Relaxed surfaces of La12Ni6Te (Im-3)

Miller indices refer to the conventional cell with roughly a = 10.3 Å. A slab's termination, or an adsorbate's site, needn't be the most stable one. Unless it was free, the lattice is the bulk crystal's, which may come from another functional.

A (110) slab (48 La, 24 Ni and 4 Te atoms), relaxed in r2SCAN:
76
Lattice="8.9042 0 0 -2.9681 16.79 0 0 0 30.1806" pbc="T T F"
Te 0.102 0.12 8.349
La 5.831 10.666 8.889
La 2.792 2.148 9.011
La -0.263 14.79 8.962
Ni 5.333 3.437 9.081
Ni -0.632 11.943 9.104
La 8.055 3.274 9.252
La 6.081 6.542 9.341
La 2.236 11.909 9.302
La 5.852 0.261 9.947
La 2.093 5.691 9.944
La 4.999 14.136 10.119
La 0.043 8.834 10.17
Ni 1.969 14.111 10.591
Ni -0.909 5.671 10.801
Ni 6.52 9.284 11.139
Ni 2.009 3.177 11.243
Ni 4.999 11.468 11.225
La 3.732 8.829 11.459
Ni 3.732 1.206 11.566
La 5.142 3.747 11.57
La -0.799 12.156 11.583
La 0.686 0.423 11.667
Ni 0.804 6.945 12.047
Ni 3.71 15.247 12.196
La 0.787 15.405 12.607
La 0.035 3.859 12.81
La 3.047 12.305 12.829
La 6.772 7.045 12.891
La 6.576 0.709 13.691
La 2.779 6.083 13.698
La 0.907 9.219 13.86
La 6.026 10.473 13.937
La 5.882 14.457 13.87
La 3.068 2.069 14.074
Ni 3.778 8.912 14.194
Ni 0.572 0.763 14.275
Te 5.928 4.199 15.088
Te 0.008 12.591 15.093
Ni 5.364 16.027 15.906
Ni 2.158 7.878 15.986
La 2.868 14.721 16.107
La -0.09 6.317 16.244
La 0.054 2.333 16.31
La 5.03 7.571 16.321
La 3.157 10.707 16.482
La -0.64 16.081 16.489
La -0.835 9.745 17.29
La 2.889 4.485 17.352
La 5.901 12.931 17.371
La 5.149 1.385 17.574
Ni 2.226 1.543 17.985
Ni 5.133 9.845 18.134
La 5.25 16.367 18.513
La 6.735 4.634 18.598
La 0.794 13.043 18.61
Ni 2.204 15.584 18.615
La 2.204 7.961 18.722
Ni 3.927 13.613 18.937
Ni 0.938 5.322 18.955
Ni -0.584 7.506 19.042
Ni 6.845 11.119 19.38
Ni 3.967 2.679 19.59
La 5.893 7.956 20.01
La 0.937 2.654 20.061
La 3.844 11.099 20.237
La 0.084 16.529 20.234
La -0.145 10.248 20.84
La 3.701 4.881 20.879
La -2.119 13.516 20.928
Ni 6.568 4.847 21.076
Ni 0.603 13.353 21.1
La 6.199 2 21.218
La 3.144 14.642 21.17
La 0.105 6.124 21.292
Te 5.834 16.67 21.832

A (110) slab (24 La, 12 Ni and 2 Te atoms), relaxed in r2SCAN with the first 14 atoms held:
38
Lattice="8.9042 0 0 -2.9681 8.395 0 0 0 29.2785" pbc="T T F"
Ni -0.737 6.817 12.357
La 0.004 3.977 12.797
La 2.188 7.065 12.797
La 2.188 0.778 13.753
La 5.932 6.073 13.753
La 5.932 2.102 14.134
Ni 8.168 0.521 14.188
Te 2.968 4.197 15.09
La 0.004 6.293 16.046
Ni -2.232 7.874 15.992
La 0.004 2.322 16.427
La 3.748 7.617 16.427
La 3.748 1.33 17.383
La 5.932 4.418 17.383
Te 8.772 0.093 8.298
La 6 2.054 8.977
Ni 3.691 3.686 9.126
La 0.84 3.319 9.196
La 3.087 6.497 9.196
La 2.904 0.119 10.023
La 6.792 5.618 10.023
Ni 0.923 5.643 10.664
Ni 5.244 0.958 11.345
Ni 6.781 3.131 11.345
La 8.164 0.524 11.567
La 3.759 3.638 11.611
Ni 6.754 1.521 18.028
La 2.187 4.75 18.598
La -2.257 7.893 18.679
Ni -0.881 5.293 18.901
Ni 0.652 7.462 18.901
Ni 5.074 2.708 19.513
La -0.748 2.834 20.119
La 3.015 8.155 20.119
La 2.978 1.885 20.909
La 5.152 4.959 20.909
Ni 2.219 4.727 21.076
La -0.043 6.327 21.255

A (211) slab (36 La, 18 Ni and 3 Te atoms), relaxed in r2SCAN with the first 23 atoms held:
57
Lattice="8.9042 0 0 0 14.5406 0 0 0 28.6786" pbc="T T F"
La 8.9 1.337 12.017
La 2.964 8.226 12.243
La 2.972 13.585 12.238
La 5.94 5.933 12.464
Ni 2.232 2.733 12.761
La 5.156 2.293 13.01
Ni 3.705 10.905 13.282
La 6.717 13.203 13.562
La 0.78 10.9 13.787
Ni 0.737 13.639 13.819
La 5.94 9.563 14.119
Te 0 7.27 14.339
La 2.964 4.977 14.56
Ni 8.168 0.902 14.86
La 8.124 3.64 14.891
La 2.188 1.337 15.117
Ni 5.2 3.635 15.396
La 3.748 12.248 15.669
Ni 6.673 11.807 15.917
La 2.964 8.607 16.215
La 5.932 0.956 16.441
La 5.94 6.314 16.435
La 0.004 13.203 16.661
La 5.875 8.464 8.174
La 0.123 6.393 8.278
Ni 8.345 9.601 8.755
La 2.266 9.43 8.939
La 3.77 5.711 9.437
Ni 0.753 3.74 9.464
La 6.884 3.505 9.568
Ni 6.859 6.294 9.801
La 2.92 2.144 9.977
La 0.026 12.275 10.237
Te 5.92 0.073 10.472
Ni 5.075 8.221 10.596
La 5.044 11.15 10.677
La 8.127 8.721 11.056
Ni 2.079 10.821 11.235
La 0.703 5.064 11.645
Ni 3.599 4.577 11.765
Ni 5.306 9.963 16.914
La 8.201 9.477 17.034
Ni 6.826 3.719 17.444
La 0.778 5.819 17.622
La 3.86 3.39 18.001
Ni 3.83 6.32 18.083
Te 2.984 14.467 18.207
La 8.878 2.265 18.441
La 5.984 12.397 18.702
Ni 2.045 8.247 18.878
La 2.02 11.035 19.11
La 5.134 8.829 19.241
Ni 8.151 10.801 19.215
La 6.639 5.111 19.74
Ni 0.559 4.939 19.924
La 8.782 8.147 20.4
La 3.029 6.077 20.504

A (100) slab (24 La, 12 Ni and 2 Te atoms), relaxed in r2SCAN:
38
Lattice="10.2817 0 0 0 10.2817 0 0 0 24.5771" pbc="T T F"
La 0 1.624 7.904
La 0 8.658 7.904
La 1.895 5.141 8.099
La 8.387 5.141 8.099
Ni 5.141 0 8.568
Ni 0 3.802 9.477
Ni 0 6.48 9.477
La 3.322 1.855 9.598
La 6.96 1.855 9.598
La 3.322 8.427 9.598
La 6.96 8.427 9.598
Te 5.141 5.141 9.822
Ni 1.343 0 10.058
Ni 8.939 0 10.058
Ni 5.141 0 11.033
La 0 1.897 11.626
La 1.87 5.141 11.636
La 8.412 5.141 11.636
La 0 8.385 11.626
La 3.271 0 12.941
La 7.011 0 12.941
La 5.141 3.244 12.951
La 5.141 7.038 12.951
Ni 0 5.141 13.544
Ni 3.798 5.141 14.519
Ni 6.484 5.141 14.519
Te 0 0 14.755
La 1.819 3.286 14.979
La 8.463 3.286 14.979
La 1.819 6.996 14.979
La 8.463 6.996 14.979
Ni 5.141 1.339 15.101
Ni 5.141 8.943 15.101
Ni 0 5.141 16.009
La 3.246 0 16.478
La 7.035 0 16.478
La 5.141 3.517 16.673
La 5.141 6.765 16.673

A (321) slab (48 La, 24 Ni and 4 Te atoms), relaxed in r2SCAN with the first 27 atoms held:
76
Lattice="8.9042 0 0 -2.9681 22.2111 0 0 0 28.3725" pbc="T T F"
La -0.78 15.988 11.94
Ni 3.705 12.698 12.13
La 0.004 19.666 12.092
La 5.932 21.959 12.309
La 0.004 5.011 13.316
La 5.932 7.305 13.533
Ni 2.232 14.273 13.494
La 6.717 10.982 13.685
Ni 0.737 2.183 13.835
Ni 0.737 10.503 13.845
La 5.156 14.651 13.829
La 2.188 16.956 14.042
La 5.932 18.331 13.969
Te 2.968 20.625 14.186
La 6.717 2.083 14.33
La 2.972 0.707 14.403
La 3.748 4.387 14.544
Ni -0.737 8.535 14.527
Ni -0.737 16.855 14.537
La 2.188 8.056 14.688
La 2.972 11.733 14.84
Ni 6.673 4.765 14.878
La -0.004 14.027 15.057
La 0.004 19.29 16.064
Ni 5.2 6.34 16.242
La 5.932 21.583 16.281
La 0.78 3.05 16.433
La 3.37 0.765 8.142
La 3.406 20.401 8.066
Ni 3.459 17.634 8.916
La 0.842 17.901 8.891
Te -0.177 14.483 9.038
La 6.029 16.658 8.952
La -1.975 20.446 9.113
La 7.992 1.673 9.292
Ni 1.063 20.594 9.428
Ni 4.941 2.332 9.574
La 6.016 12.981 10.555
La 2.83 15.049 10.622
Ni 2.329 0.087 10.668
Ni -2.151 18.41 10.988
La 5.202 0.299 11.201
La 5.89 4.188 11.183
La 3.828 18.777 11.233
La 2.194 2.839 11.253
Ni 6.671 10.261 11.293
Ni 5.286 16.19 11.502
La 3.791 9.974 11.551
La -0.032 8.553 11.719
La 0.79 12.239 11.68
Ni 8.063 2.451 11.786
Te 2.96 6.336 11.771
Ni 0.94 16.498 16.523
La -0.784 6.832 16.597
Te 5.939 12.699 16.619
Ni 3.731 2.777 16.738
La 0.031 10.509 16.66
La 5.094 9.138 16.828
Ni 2.367 8.973 17.031
La -2.081 16.107 16.985
La 3.725 18.547 17.061
La 5.166 0.122 17.248
Ni 2.336 0.578 17.247
La 3.076 14.835 17.263
La 6.13 3.984 17.61
Ni -2.134 18.936 17.612
La 3.028 6.082 17.723
Ni 5.085 20.59 18.835
La 0.701 17.275 18.975
Ni 3.556 17.152 19.126
La 3.054 2.468 19.266
La -0.784 21.038 19.326
La 7.863 0.919 19.51
Ni 4.934 0.494 19.784
La 6.007 18.133 19.96
La 2.812 20.138 20.237
